Relaxed structures: Fm-3m HfN(100) on Imma BaAg2(011)

12 cells of HfN(100) on 4 of BaAg2(011), with [011] along [3-11]; the film is strained by −1.7% and −4.8% in the plane and +1.1% along its normal. The learned potential PET-MAD placed the film on the substrate, for up to three pairs of terminations. DFT then relaxed up to 6 Å on each side of the interface, with the rest of the substrate held and the rest of the film rigid, and the same atoms of each slab alone.

The interface (32 Ag, 16 Ba, 72 Hf and 72 N atoms), relaxed in r2SCAN+rVV10:
192
Lattice="-7.4243 5.7813 0 -4.9495 -11.5626 0 0 0 38.4" pbc="T T F"
Ba -4.948 -9.379 7.331
Ba -7.423 -3.597 7.331
Ba -2.473 -3.597 7.331
Ba -4.948 2.184 7.331
Ag -9.895 -5.891 7.766
Ag -4.946 -5.891 7.766
Ag -7.42 -0.109 7.766
Ag -2.471 -0.109 7.766
Ag -7.42 -6.999 8.383
Ag -9.895 -1.218 8.383
Ag -4.945 -1.218 8.383
Ag -7.42 4.563 8.383
Ag -7.421 -9.527 9.69
Ag -9.896 -3.746 9.69
Ag -4.946 -3.746 9.69
Ag -7.421 2.035 9.69
Ag -4.947 -10.58 10.67
Ag -7.422 -4.798 10.67
Ag -2.472 -4.798 10.67
Ag -4.947 0.983 10.67
Ba -9.901 -7.14 10.789
Ba -4.952 -7.14 10.789
Ba -7.427 -1.359 10.789
Ba -2.477 -1.359 10.789
Ag -7.454 -6.361 13.005
Ag -9.881 -0.583 13
Ag -4.941 -0.599 12.987
Ag -7.47 5.191 12.998
Ba -9.934 -3.958 13.405
Ba -4.948 -3.983 13.408
Ba -7.4 1.785 13.639
Ba -2.489 1.818 13.582
Ag -9.963 -7.325 14.147
Ag -7.391 -1.643 14.14
Ag -4.958 -7.289 14.159
Ag -2.482 -1.676 14.159
Ba -7.592 -6.43 16.281
Ba -9.809 -0.79 16.27
Ba -4.864 -0.837 16.266
Ba -7.567 5.094 16.306
Ag -5.034 2.617 16.439
Ag -5.095 -8.79 16.491
Ag -2.416 -3.239 16.646
Ag -7.482 -3.083 16.585
Ag -4.962 -4.314 16.879
Ag -10.064 -4.216 16.905
Ag -2.599 1.605 17.14
Ag -7.361 1.378 17.168
Hf -5.583 -9.614 19.337
Hf -4.975 1.479 19.29
Hf -8.676 -3.362 19.397
Hf -6.857 -0.94 19.449
N -4.675 -0.709 19.423
N -0.315 -0.239 19.443
Hf -10.519 -5.768 19.528
N -8.344 -5.547 19.504
Hf -6.193 -5.272 19.543
Hf -4.346 -2.887 19.486
N -9.023 -1.183 19.476
Hf -2.499 -0.463 19.481
Hf -9.304 1.007 19.487
Hf -8.064 -7.721 19.6
N -5.915 -7.448 19.572
Hf -3.758 -7.225 19.582
N -4.023 -5.055 19.604
N -2.19 -2.62 19.638
Hf -7.441 3.371 19.568
N -5.28 3.63 19.597
N -10.855 -3.6 19.664
N -6.526 -3.108 19.651
N -7.119 1.229 19.695
N -2.809 1.702 19.695
N -5.589 -9.621 21.682
N -8.067 -7.693 21.736
N -3.733 -7.211 21.721
N -10.537 -5.773 21.703
N -6.205 -5.286 21.718
N -8.685 -3.355 21.683
N -4.357 -2.867 21.694
N -6.828 -0.945 21.677
N -2.499 -0.467 21.688
N -9.296 0.978 21.704
N -4.967 1.46 21.684
N -7.448 3.392 21.722
Hf -4.671 -0.695 21.839
Hf -5.899 -7.468 21.88
Hf -8.37 -5.512 21.872
Hf -4.036 -5.034 21.882
Hf -10.852 -3.604 21.875
Hf -6.524 -3.105 21.87
Hf -2.192 -2.629 21.881
Hf -8.988 -1.195 21.851
Hf -0.334 -0.211 21.861
Hf -7.122 1.214 21.881
Hf -2.807 1.691 21.88
Hf -5.281 3.612 21.883
Hf -3.734 -7.212 24.041
Hf -10.54 -5.764 24.037
Hf -6.207 -5.28 24.045
Hf -4.353 -2.874 24.042
Hf -6.826 -0.946 24.041
Hf -2.498 -0.464 24.039
Hf -7.444 3.387 24.05
Hf -5.59 -9.623 24.064
Hf -8.064 -7.695 24.052
Hf -8.682 -3.357 24.051
Hf -9.3 0.981 24.056
Hf -4.971 1.459 24.075
N -5.897 -7.453 24.191
N -8.374 -5.524 24.186
N -4.043 -5.043 24.192
N -10.848 -3.596 24.189
N -6.518 -3.114 24.19
N -2.186 -2.632 24.192
N -8.993 -1.189 24.179
N -4.661 -0.708 24.173
N -0.332 -0.225 24.182
N -7.138 1.219 24.186
N -2.807 1.7 24.186
N -5.277 3.63 24.189
N -5.589 -9.62 26.397
N -8.064 -7.693 26.397
Hf -5.898 -7.452 26.397
N -3.733 -7.211 26.397
N -10.539 -5.766 26.397
Hf -8.373 -5.525 26.397
N -6.208 -5.284 26.397
Hf -4.042 -5.043 26.397
Hf -10.848 -3.598 26.397
N -8.683 -3.357 26.397
Hf -6.517 -3.116 26.397
N -4.352 -2.875 26.397
Hf -2.186 -2.634 26.397
Hf -8.992 -1.189 26.397
N -6.827 -0.948 26.397
Hf -4.661 -0.707 26.397
N -2.496 -0.466 26.397
Hf -0.33 -0.225 26.397
N -9.301 0.979 26.397
Hf -7.136 1.22 26.397
N -4.97 1.461 26.397
Hf -2.805 1.702 26.397
N -7.445 3.388 26.397
Hf -5.28 3.629 26.397
Hf -5.589 -9.62 28.675
Hf -8.064 -7.693 28.675
N -5.897 -7.452 28.681
Hf -3.733 -7.211 28.675
Hf -10.539 -5.766 28.675
N -8.372 -5.525 28.681
Hf -6.208 -5.284 28.675
N -4.041 -5.043 28.681
N -10.847 -3.598 28.681
Hf -8.683 -3.357 28.675
N -6.516 -3.116 28.681
Hf -4.352 -2.875 28.675
N -2.185 -2.634 28.681
N -8.991 -1.189 28.681
Hf -6.827 -0.948 28.675
N -4.66 -0.707 28.681
Hf -2.496 -0.466 28.675
N -0.329 -0.226 28.681
Hf -9.301 0.979 28.675
N -7.135 1.22 28.681
Hf -4.97 1.461 28.675
N -2.804 1.702 28.681
Hf -7.445 3.388 28.675
N -5.279 3.629 28.681
Hf -5.896 -7.451 30.855
Hf -8.37 -5.524 30.855
Hf -4.04 -5.042 30.855
Hf -10.845 -3.597 30.855
Hf -6.514 -3.115 30.855
Hf -2.184 -2.633 30.855
Hf -8.989 -1.188 30.855
Hf -4.658 -0.706 30.855
Hf -0.328 -0.224 30.855
Hf -7.133 1.221 30.855
Hf -2.802 1.703 30.855
Hf -5.277 3.63 30.855
N -5.586 -9.62 31.092
N -8.061 -7.693 31.092
N -3.73 -7.211 31.092
N -10.536 -5.766 31.092
N -6.205 -5.284 31.092
N -8.68 -3.357 31.092
N -4.349 -2.875 31.092
N -6.824 -0.948 31.092
N -2.493 -0.466 31.092
N -9.298 0.979 31.092
N -4.968 1.461 31.092
N -7.442 3.388 31.092

The strained slab of Fm-3m HfN(100) alone (72 Hf and 72 N atoms), relaxed in r2SCAN+rVV10:
144
Lattice="-7.4243 5.7813 0 -4.9495 -11.5626 0 0 0 25.6" pbc="T T F"
N -5.902 -7.453 6.999
N -8.377 -5.526 6.998
N -4.046 -5.044 6.999
N -10.851 -3.599 6.999
N -6.52 -3.117 6.999
N -2.19 -2.635 6.999
N -8.995 -1.19 6.998
N -4.664 -0.708 6.999
N -0.334 -0.226 6.999
N -7.139 1.219 6.998
N -2.808 1.701 6.998
N -5.283 3.628 6.999
Hf -5.592 -9.621 7.202
Hf -8.067 -7.694 7.202
Hf -3.736 -7.212 7.202
Hf -10.542 -5.767 7.202
Hf -6.211 -5.285 7.202
Hf -8.686 -3.358 7.202
Hf -4.355 -2.876 7.202
Hf -6.83 -0.949 7.202
Hf -2.499 -0.467 7.202
Hf -9.305 0.978 7.202
Hf -4.974 1.46 7.202
Hf -7.449 3.387 7.202
N -5.592 -9.621 9.307
N -8.067 -7.694 9.307
N -3.736 -7.212 9.307
N -10.542 -5.766 9.307
N -6.211 -5.285 9.307
N -8.686 -3.357 9.307
N -4.355 -2.876 9.307
N -6.83 -0.949 9.307
N -2.499 -0.467 9.307
N -9.305 0.979 9.307
N -4.974 1.46 9.307
N -7.448 3.387 9.307
Hf -5.902 -7.453 9.44
Hf -8.377 -5.526 9.44
Hf -4.046 -5.044 9.44
Hf -10.851 -3.598 9.44
Hf -6.52 -3.117 9.44
Hf -2.19 -2.635 9.44
Hf -8.995 -1.189 9.44
Hf -4.664 -0.708 9.44
Hf -0.334 -0.226 9.44
Hf -7.139 1.219 9.44
Hf -2.808 1.701 9.44
Hf -5.283 3.628 9.44
Hf -5.592 -9.621 11.58
Hf -8.067 -7.693 11.58
Hf -3.736 -7.212 11.58
Hf -10.542 -5.766 11.58
Hf -6.211 -5.285 11.58
Hf -8.686 -3.357 11.58
Hf -4.355 -2.876 11.58
Hf -6.83 -0.949 11.58
Hf -2.499 -0.467 11.58
Hf -9.305 0.979 11.58
Hf -4.974 1.46 11.58
Hf -7.448 3.387 11.58
N -5.902 -7.453 11.734
N -8.377 -5.525 11.734
N -4.046 -5.044 11.734
N -10.851 -3.598 11.734
N -6.52 -3.117 11.734
N -2.189 -2.635 11.734
N -8.995 -1.19 11.734
N -4.664 -0.708 11.734
N -0.334 -0.226 11.734
N -7.139 1.219 11.734
N -2.808 1.701 11.734
N -5.283 3.628 11.734
N -5.592 -9.62 13.936
N -8.067 -7.693 13.936
Hf -5.902 -7.453 13.936
N -3.736 -7.212 13.936
N -10.542 -5.766 13.936
Hf -8.376 -5.525 13.936
N -6.211 -5.285 13.936
Hf -4.045 -5.044 13.936
Hf -10.851 -3.598 13.936
N -8.686 -3.357 13.936
Hf -6.52 -3.117 13.936
N -4.355 -2.876 13.936
Hf -2.189 -2.635 13.936
Hf -8.995 -1.189 13.936
N -6.83 -0.949 13.936
Hf -4.664 -0.708 13.936
N -2.499 -0.467 13.936
Hf -0.333 -0.226 13.936
N -9.304 0.978 13.936
Hf -7.139 1.219 13.936
N -4.974 1.46 13.936
Hf -2.808 1.701 13.936
N -7.448 3.387 13.936
Hf -5.283 3.628 13.936
Hf -5.592 -9.621 16.214
Hf -8.067 -7.694 16.214
N -5.901 -7.453 16.22
Hf -3.736 -7.212 16.214
Hf -10.542 -5.767 16.214
N -8.375 -5.526 16.22
Hf -6.211 -5.285 16.214
N -4.044 -5.044 16.22
N -10.85 -3.599 16.22
Hf -8.686 -3.358 16.214
N -6.519 -3.117 16.22
Hf -4.355 -2.876 16.214
N -2.188 -2.635 16.22
N -8.994 -1.19 16.22
Hf -6.83 -0.949 16.214
N -4.663 -0.708 16.22
Hf -2.499 -0.467 16.214
N -0.332 -0.226 16.22
Hf -9.304 0.978 16.214
N -7.138 1.219 16.22
Hf -4.974 1.46 16.214
N -2.807 1.701 16.22
Hf -7.448 3.387 16.214
N -5.282 3.628 16.22
Hf -5.899 -7.452 18.394
Hf -8.374 -5.524 18.394
Hf -4.043 -5.043 18.394
Hf -10.848 -3.597 18.394
Hf -6.518 -3.116 18.394
Hf -2.187 -2.634 18.394
Hf -8.992 -1.188 18.394
Hf -4.662 -0.707 18.394
Hf -0.331 -0.225 18.394
Hf -7.136 1.22 18.394
Hf -2.805 1.702 18.394
Hf -5.28 3.629 18.394
N -5.589 -9.62 18.631
N -8.064 -7.693 18.631
N -3.733 -7.211 18.631
N -10.539 -5.766 18.631
N -6.208 -5.284 18.631
N -8.683 -3.357 18.631
N -4.352 -2.875 18.631
N -6.827 -0.948 18.631
N -2.496 -0.466 18.631
N -9.302 0.979 18.631
N -4.971 1.461 18.631
N -7.445 3.388 18.631
